Relaxed surfaces of V3AsB4 (P-6m2)

Miller indices refer to the conventional cell with roughly a = 3.0 Å, c = 9.6 Å. A slab's termination, or an adsorbate's site, needn't be the most stable one. Unless it was free, the lattice is the bulk crystal's, which may come from another functional.

A (10-13) slab (6 As, 24 B and 18 V atoms), relaxed in r2SCAN with the first 16 atoms held:
48
Lattice="3.036 0 0 1.518 12.2633 0 0 0 25.3746" pbc="T T F"
As 3.036 1.34 11.349
B 3.036 9.465 11.306
B 1.518 5.478 11.391
V 1.518 11.116 11.548
V 3.036 7.19 11.684
V 1.518 3.264 11.82
B 1.518 8.91 11.985
B 3.036 4.906 12.055
B 1.518 7.774 13.32
B 3.036 3.787 13.404
As 3.036 11.912 13.362
V 3.036 9.425 13.562
V 1.518 5.499 13.698
V 3.036 1.573 13.833
B 3.036 7.219 13.998
B 1.518 3.215 14.068
As 3.036 4.75 7.103
B 1.518 0.528 7.338
B 1.518 8.851 7.46
V 3.036 2.075 7.626
B 3.036 8.233 7.846
V 3.036 10.47 7.803
B 1.518 12.169 7.777
V 1.518 6.617 7.86
As 1.518 3.045 9.264
B 1.518 11.133 9.288
B 3.036 7.182 9.37
V 1.518 0.524 9.561
V 1.518 8.877 9.714
V 3.036 4.975 9.753
B 1.518 6.607 10.044
B 3.036 10.587 9.984
B 3.036 6.079 15.325
B 1.518 2.112 15.404
As 1.518 10.184 15.421
V 1.518 7.715 15.629
V 3.036 3.799 15.665
V 3.036 12.167 15.788
B 1.518 5.511 16.03
B 3.036 1.533 16.085
V 3.036 5.997 17.484
B 3.036 0.503 17.606
V 1.518 2.191 17.573
B 1.518 4.443 17.59
V 1.518 10.563 17.743
As 3.036 8.447 17.841
B 3.036 3.816 17.938
B 3.036 12.097 18.009

A (0001) slab (4 As, 16 B and 12 V atoms), relaxed in r2SCAN:
32
Lattice="3.036 0 0 0 5.2585 0 0 0 33.3401" pbc="T T F"
As 1.518 4.318 7.284
V 1.518 2.664 9.102
V 0 5.257 9.094
B 0 1.762 10.447
B 0 3.513 10.448
B 1.518 0.877 10.451
B 1.518 4.388 10.493
V 0 0.007 11.984
V 1.518 2.62 11.977
B 1.518 0.877 13.487
B 0 1.754 13.473
B 0 3.508 13.485
B 1.518 4.384 13.473
V 0 0.003 14.9
V 1.518 2.631 14.892
As 0 1.754 16.672
As 1.518 4.383 16.668
V 0 0.002 18.448
V 1.518 2.632 18.44
B 1.518 0.878 19.855
B 0 1.754 19.867
B 0 3.506 19.853
B 1.518 4.383 19.867
V 1.518 2.636 21.356
V 0 5.25 21.363
B 0 1.759 22.847
B 1.518 0.883 22.892
B 0 3.506 22.889
B 1.518 4.391 22.893
V 0 0.035 24.239
V 1.518 2.628 24.246
As 0 1.689 26.056

A (0001) slab (2 As, 8 B and 6 V atoms), relaxed in r2SCAN with the first 8 atoms held:
16
Lattice="3.036 0 0 -1.518 2.6292 0 0 0 31.5639" pbc="T T F"
B 1.518 0.876 11.709
B 0 1.753 11.698
V 0 0 13.118
As 0 1.753 14.894
V 0 0 16.67
B 1.518 0.876 18.078
B 0 1.753 18.09
V 0 0 19.589
V 0 0 7.361
B 1.518 0.876 8.664
B 0 1.753 8.665
V 0 0 10.21
B 1.518 0.876 21.126
B 0 1.753 21.087
V 0 0 22.512
As 0 1.753 24.418

A (10-12) slab (5 As, 20 B and 15 V atoms), relaxed in r2SCAN with the first 13 atoms held:
40
Lattice="3.036 0 0 0 10.7622 0 0 0 25.4718" pbc="T T F"
As 0 2.384 11.207
B 0 6.018 11.233
V 1.518 4.362 11.31
B 1.518 9.073 11.939
V 0 10.74 11.868
V 1.518 6.908 12.736
B 0 8.654 12.709
B 0 5.172 12.768
As 1.518 1.099 13.501
B 1.518 4.734 13.527
V 0 3.077 13.604
B 0 7.788 14.233
V 1.518 9.455 14.162
B 1.518 0.675 7.397
V 0 2.203 7.428
B 0 0.174 7.957
B 0 7.705 8.276
V 1.518 9.35 8.335
As 1.518 3.725 8.62
B 1.518 7.195 8.763
V 0 5.659 9.098
V 1.518 1.237 9.555
B 0 10.299 9.661
B 1.518 9.91 10.437
B 1.518 6.457 10.482
V 0 8.18 10.502
B 1.518 3.909 15.043
V 0 5.631 14.991
B 1.518 7.384 15.047
V 1.518 1.822 15.825
B 0 3.466 15.817
As 0 10.583 15.817
V 0 8.182 16.517
B 1.518 6.557 16.68
V 1.518 4.387 17.16
B 0 6.043 17.217
B 0 2.733 17.495
V 0 0.587 18.033
B 1.518 2.157 18.022
As 1.518 9.278 18.445

A (11-22) slab (8 As, 32 B and 24 V atoms), relaxed in r2SCAN:
64
Lattice="5.2585 0 0 0 9.8687 0 0 0 26.4665" pbc="T T F"
V 5.201 6.31 7.45
B 1.777 7.471 7.772
B 3.501 7.517 7.786
As 4.447 4.057 7.857
V 0.021 8.891 8.389
B 1.758 0.454 8.677
B 3.493 0.487 8.682
V 2.667 5.733 8.781
V 5.257 1.811 9.082
B 0.895 7.045 9.207
B 4.377 7.072 9.241
As 1.801 3.54 9.308
V 2.621 8.493 9.657
B 0.876 0.06 10.125
B 4.369 0.051 10.12
V 0.016 5.211 10.131
V 2.613 1.398 10.524
B 3.501 6.55 10.624
B 1.749 6.568 10.634
As 4.389 3.08 10.977
V 5.257 8.01 11.1
V 2.615 4.737 11.568
B 1.743 9.449 11.563
B 3.495 9.465 11.564
V 5.242 0.948 11.981
B 0.865 6.08 12.042
B 4.376 6.094 12.052
As 1.75 2.61 12.476
V 2.62 7.537 12.516
V 5.246 4.268 13.037
B 0.863 8.999 13.005
B 4.373 8.979 12.993
V 2.616 0.464 13.43
B 1.744 5.621 13.473
B 3.492 5.601 13.462
As 4.38 2.122 13.99
V 5.249 7.063 13.95
B 1.747 8.507 14.415
B 3.495 8.52 14.424
V 2.613 3.784 14.485
B 0.866 5.135 14.902
B 4.372 5.151 14.904
V 5.244 9.863 14.898
V 2.628 6.59 15.367
As 1.76 1.652 15.49
B 4.378 8.033 15.833
B 0.872 8.051 15.843
V 5.242 3.334 15.943
B 1.74 4.68 16.346
B 3.505 4.672 16.342
V 2.645 9.39 16.335
V 5.25 6.108 16.81
As 4.431 1.192 17.158
B 1.748 7.528 17.225
B 3.525 7.556 17.259
V 2.628 2.921 17.384
V 0.038 8.867 17.685
B 0.864 4.244 17.785
B 4.387 4.278 17.79
V 2.65 5.709 18.077
As 1.818 0.675 18.61
B 0.872 7.083 18.681
B 4.406 7.129 18.694
V 2.571 8.29 19.017

A (11-21) slab (14 As, 56 B and 42 V atoms), relaxed in r2SCAN:
112
Lattice="5.2585 0 0 0 19.0239 0 0 0 25.0498" pbc="T T F"
As 1.425 4.493 7.139
V 0.098 6.499 7.686
V 2.565 16.106 7.688
B 1.809 7.817 7.846
B 3.549 7.783 7.846
B 4.386 17.312 7.839
B 0.861 17.352 7.847
V 0.038 9.225 8.236
As 1.705 13.905 8.2
V 2.637 18.793 8.25
B 4.372 1.227 8.322
B 0.844 1.251 8.322
B 1.803 10.662 8.284
B 3.538 10.71 8.298
V 2.584 2.622 8.528
As 4.432 4.349 8.474
V 0.066 12.009 8.544
V 2.638 6.12 9.024
V 0.009 15.724 9.059
B 0.917 7.54 9.338
B 4.398 7.534 9.34
B 1.733 17.111 9.35
B 3.507 17.094 9.325
V 2.665 9.013 9.561
V 5.238 18.581 9.556
B 1.726 1.038 9.812
B 3.491 1.054 9.813
B 0.912 10.496 9.792
B 4.396 10.493 9.795
V 2.634 11.902 9.938
V 5.233 2.424 10.018
As 4.381 13.679 10.076
As 1.771 4.153 10.242
V 0.011 5.872 10.537
V 2.625 15.421 10.509
B 1.774 7.271 10.81
B 3.519 7.255 10.803
B 0.855 16.799 10.791
B 4.367 16.823 10.8
V 0.015 8.781 11.052
V 2.614 18.32 11.058
B 0.856 0.803 11.308
B 4.366 0.787 11.305
B 1.773 10.278 11.279
B 3.519 10.297 11.279
V 2.612 2.201 11.531
V 0.009 11.702 11.462
As 1.767 13.426 11.67
As 4.398 3.912 11.788
V 5.239 15.144 12.01
V 2.634 5.628 12.074
B 0.885 7.021 12.285
B 4.398 7.034 12.288
B 3.484 16.536 12.26
B 1.738 16.553 12.268
V 2.651 8.543 12.525
V 5.242 18.055 12.525
B 1.738 0.533 12.781
B 3.484 0.549 12.789
B 0.885 10.065 12.765
B 4.398 10.052 12.762
V 5.239 1.942 13.039
V 2.634 11.458 12.976
As 4.398 13.174 13.262
As 1.767 3.66 13.38
V 2.612 14.885 13.518
V 0.009 5.384 13.588
B 0.856 16.283 13.742
B 4.366 16.299 13.745
B 1.773 6.808 13.771
B 3.519 6.789 13.77
V 0.015 8.305 13.997
V 2.614 17.79 13.992
B 1.774 9.815 14.24
B 3.519 9.831 14.247
B 0.855 0.287 14.259
B 4.367 0.263 14.25
V 2.625 1.665 14.54
V 0.011 11.214 14.512
As 1.771 12.933 14.808
As 4.381 3.407 14.973
V 5.233 14.662 15.032
V 2.634 5.184 15.112
B 1.726 16.048 15.237
B 3.491 16.032 15.237
B 0.912 6.59 15.258
B 4.396 6.593 15.255
V 2.665 8.073 15.489
V 5.238 17.529 15.494
B 0.917 9.545 15.712
B 4.398 9.552 15.71
B 1.733 18.999 15.7
B 3.507 19.016 15.725
V 0.009 1.362 15.99
V 2.638 10.966 16.026
V 0.066 5.077 16.506
V 2.584 14.464 16.522
As 4.432 12.737 16.576
B 0.844 15.835 16.728
B 4.372 15.859 16.728
As 1.705 3.181 16.849
B 1.803 6.424 16.766
B 3.538 6.376 16.751
V 0.038 7.861 16.813
V 2.637 17.317 16.8
B 1.809 9.269 17.204
B 3.549 9.303 17.204
B 0.861 18.758 17.202
B 4.386 18.798 17.211
V 2.565 0.98 17.362
V 0.098 10.587 17.364
As 1.425 12.593 17.911

A (11-21) slab (7 As, 28 B and 21 V atoms), relaxed in r2SCAN with the first 22 atoms held:
56
Lattice="5.2585 0 0 2.6292 9.512 0 0 0 24.7663" pbc="T T F"
V 5.258 5.904 10.561
B 3.506 7.294 10.785
B 7.011 7.305 10.787
V 5.258 8.785 11.026
B 0.876 0.764 11.267
B 4.382 0.753 11.266
V 2.629 2.155 11.492
As 4.382 3.908 11.776
V 2.629 5.662 12.059
B 4.382 7.063 12.286
B 6.135 7.052 12.284
V 2.629 8.543 12.525
B 1.753 0.511 12.764
B 3.506 0.522 12.766
V 5.258 1.912 12.991
As 1.753 3.666 13.274
V 5.258 5.419 13.558
B 3.506 6.81 13.782
B 7.011 6.821 13.784
V 5.258 8.301 14.023
B 0.876 0.28 14.265
B 4.382 0.269 14.263
As 1.414 4.5 7.134
V 5.343 6.513 7.675
B 3.528 7.795 7.828
B 7.049 7.828 7.829
V 5.272 9.251 8.222
B 0.852 1.238 8.291
B 4.389 1.207 8.289
V 2.59 2.606 8.51
As 4.43 4.352 8.47
V 2.626 6.139 9.016
B 4.382 7.556 9.323
B 6.155 7.56 9.317
V 2.639 9.038 9.538
B 1.741 1.01 9.777
B 3.507 1.026 9.777
V 5.242 2.405 9.996
As 1.768 4.155 10.225
V 2.637 1.682 14.501
As 4.386 3.41 14.91
V 2.621 5.163 15.074
B 4.38 6.578 15.258
B 6.152 6.57 15.263
V 2.632 8.049 15.521
B 1.753 0.013 15.71
B 3.524 0.031 15.733
V 5.285 1.397 15.975
V 5.305 5.042 16.484
B 3.521 6.343 16.745
As 1.736 3.202 16.787
B 1.783 6.383 16.759
V 5.288 7.847 16.823
B 3.509 9.3 17.214
B 7.034 9.336 17.22
V 2.585 1.02 17.368

A (11-23) slab (8 As, 32 B and 24 V atoms), relaxed in r2SCAN with the first 24 atoms held:
64
Lattice="5.2585 0 0 2.6292 10.4361 0 0 0 25.3946" pbc="T T F"
B 1.753 0.024 10.666
B 3.506 0.034 10.671
As 4.382 3.562 10.695
B 3.506 7.09 10.718
B 7.011 7.1 10.723
V 5.258 1.301 11.285
V 5.258 8.449 11.378
V 2.629 5.16 11.47
B 3.506 9.808 12.037
B 7.011 9.798 12.032
As 1.753 2.9 12.06
B 4.382 6.438 12.089
B 6.135 6.427 12.084
V 2.629 0.639 12.651
V 2.629 7.786 12.743
V 5.258 4.498 12.836
As 4.382 2.237 13.426
B 4.382 9.135 13.398
B 6.135 9.146 13.403
B 1.753 5.775 13.455
B 3.506 5.765 13.45
V 2.629 10.413 14.017
V 5.258 7.124 14.109
V 2.629 3.835 14.201
V 5.211 7.186 7.527
V 2.635 10.404 7.542
As 4.436 4.936 7.685
B 1.764 1.22 7.935
B 3.501 1.26 7.955
B 3.508 8.417 7.985
B 7.04 8.39 7.976
V 5.253 2.577 8.6
V 5.269 9.761 8.723
V 2.681 6.503 8.795
As 1.811 4.257 9.05
B 0.878 0.688 9.339
B 4.376 0.686 9.343
B 4.386 7.782 9.399
B 6.151 7.758 9.364
V 2.611 1.971 9.896
V 2.627 9.112 10.039
V 5.282 5.812 10.072
B 7.013 8.489 14.746
B 4.38 5.101 14.81
B 6.143 5.084 14.811
B 3.509 8.504 14.758
As 1.791 1.564 14.869
V 2.628 6.473 15.444
V 5.287 9.761 15.415
V 5.274 3.156 15.508
B 4.387 7.788 16.067
B 6.153 7.812 16.102
B 1.756 4.499 16.249
B 3.501 4.494 16.235
As 4.439 0.856 16.435
V 5.269 5.807 16.737
V 2.683 9.066 16.691
V 2.618 2.582 16.938
B 4.462 3.838 17.424
B 3.496 7.161 17.448
B 6.09 3.759 17.467
B 7.045 7.203 17.461
As 1.796 0.175 17.833
V 5.201 8.326 17.942

A (22-41) slab (14 As, 56 B and 42 V atoms), relaxed in r2SCAN with the first 43 atoms held:
112
Lattice="5.2585 0 0 2.6292 18.8414 0 0 0 25.0083" pbc="T T F"
B 1.753 7.621 10.564
B 3.506 7.609 10.563
V 5.258 9.115 10.684
B 1.753 10.609 10.805
B 3.506 10.621 10.806
V 5.258 12.024 10.92
As 7.011 13.795 11.063
V 5.258 15.565 11.206
B 3.506 16.969 11.319
B 7.011 16.98 11.32
V 5.258 18.474 11.441
B 0.876 1.139 11.563
B 4.382 1.127 11.562
V 2.629 2.542 11.676
As 4.382 4.313 11.819
V 2.629 6.083 11.962
B 4.382 7.498 12.077
B 6.135 7.487 12.076
V 2.629 8.993 12.197
B 4.382 10.487 12.318
B 6.135 10.498 12.319
V 2.629 11.902 12.433
As 4.382 13.672 12.576
V 2.629 15.443 12.719
B 6.135 16.847 12.832
B 4.382 16.858 12.833
V 2.629 18.352 12.954
B 1.753 1.005 13.075
B 3.506 1.016 13.076
V 5.258 2.42 13.189
As 1.753 4.191 13.332
V 5.258 5.961 13.475
B 1.753 7.376 13.59
B 3.506 7.365 13.589
V 5.258 8.87 13.711
B 1.753 10.365 13.831
B 3.506 10.376 13.832
V 5.258 11.78 13.946
As 7.011 13.55 14.089
V 5.258 15.321 14.232
B 3.506 16.724 14.345
B 7.011 16.736 14.346
V 5.258 18.23 14.467
As 1.422 4.532 7.144
V 5.35 6.578 7.519
B 1.796 7.905 7.57
B 3.534 7.874 7.575
As 6.949 14.071 7.624
B 1.782 10.806 7.815
B 3.517 10.855 7.817
V 5.277 9.357 7.852
V 5.314 12.178 7.99
V 5.314 15.892 8.29
B 3.51 17.225 8.332
B 7.036 17.269 8.335
As 4.43 4.491 8.484
B 4.389 1.341 8.555
B 0.85 1.368 8.558
V 5.266 18.705 8.603
V 2.595 2.745 8.666
V 2.628 6.313 8.892
B 4.385 7.747 9.082
B 6.16 7.753 9.077
V 2.648 9.24 9.188
B 4.377 10.729 9.319
B 6.15 10.736 9.318
V 2.61 12.169 9.365
As 4.388 13.93 9.412
V 2.606 15.678 9.644
B 4.373 17.108 9.833
B 6.145 17.106 9.83
V 2.631 18.602 9.941
B 1.739 1.26 10.055
B 3.506 1.272 10.053
V 5.24 2.67 10.16
As 1.772 4.432 10.25
V 5.258 6.182 10.42
B 0.871 0.917 14.574
B 4.383 0.889 14.564
V 2.637 2.316 14.709
As 4.385 4.072 14.986
V 2.618 5.835 15.01
B 4.38 7.259 15.079
B 6.153 7.26 15.085
V 2.641 8.752 15.207
B 4.376 10.244 15.318
B 6.149 10.247 15.32
V 2.608 11.672 15.506
As 4.387 13.417 15.738
V 2.61 15.172 15.786
B 4.376 16.613 15.832
B 6.148 16.605 15.834
B 1.751 0.745 16.041
V 2.632 18.101 15.965
B 3.525 0.764 16.061
V 5.283 2.146 16.196
V 5.311 5.833 16.422
V 5.275 8.65 16.546
B 3.518 7.14 16.579
B 1.787 7.185 16.596
B 1.78 10.08 16.816
B 3.516 10.127 16.819
As 1.728 4.012 16.88
V 5.314 11.461 16.86
V 5.312 15.163 17.16
B 3.518 16.498 17.332
B 7.037 16.538 17.333
V 5.285 17.997 17.289
As 6.955 13.27 17.527
B 0.879 0.637 17.557
B 4.405 0.675 17.562
V 2.585 1.882 17.615

A (11-20) slab (7 As, 28 B and 21 V atoms), relaxed in r2SCAN:
56
Lattice="5.2585 0 0 0 9.3901 0 0 0 23.668" pbc="T T F"
As 4.312 4.695 6.844
B 4.406 1.436 7.325
B 0.884 1.481 7.327
B 0.884 7.909 7.327
B 4.406 7.954 7.325
V 2.685 2.818 7.379
V 2.685 6.572 7.379
V 2.64 0 7.486
As 1.749 4.695 8.627
V 5.235 2.927 8.738
V 5.235 6.463 8.738
V 0.007 0 8.842
B 1.743 1.497 8.836
B 3.517 1.498 8.835
B 1.743 7.893 8.836
B 3.517 7.892 8.835
As 4.385 4.695 10.243
V 2.626 0 10.34
B 0.868 1.539 10.331
B 4.38 1.52 10.335
V 2.619 2.954 10.297
V 2.619 6.436 10.297
B 0.868 7.851 10.331
B 4.38 7.87 10.335
V 5.256 0 11.834
B 1.745 1.523 11.834
B 3.493 1.543 11.834
V 5.245 2.953 11.834
As 1.756 4.695 11.834
V 5.245 6.437 11.834
B 3.493 7.847 11.834
B 1.745 7.867 11.834
V 2.626 0 13.328
B 0.868 1.539 13.337
B 4.38 1.52 13.333
B 0.868 7.851 13.337
B 4.38 7.87 13.333
V 2.619 2.954 13.371
As 4.385 4.695 13.425
V 2.619 6.436 13.371
V 0.007 0 14.826
B 1.743 1.497 14.832
B 3.517 1.498 14.833
B 1.743 7.893 14.832
B 3.517 7.892 14.833
V 5.235 2.927 14.93
V 5.235 6.463 14.93
As 1.749 4.695 15.041
V 2.64 0 16.182
B 4.406 1.436 16.343
B 0.884 1.481 16.341
V 2.685 2.818 16.289
V 2.685 6.572 16.289
B 0.884 7.909 16.341
B 4.406 7.954 16.343
As 4.312 4.695 16.824
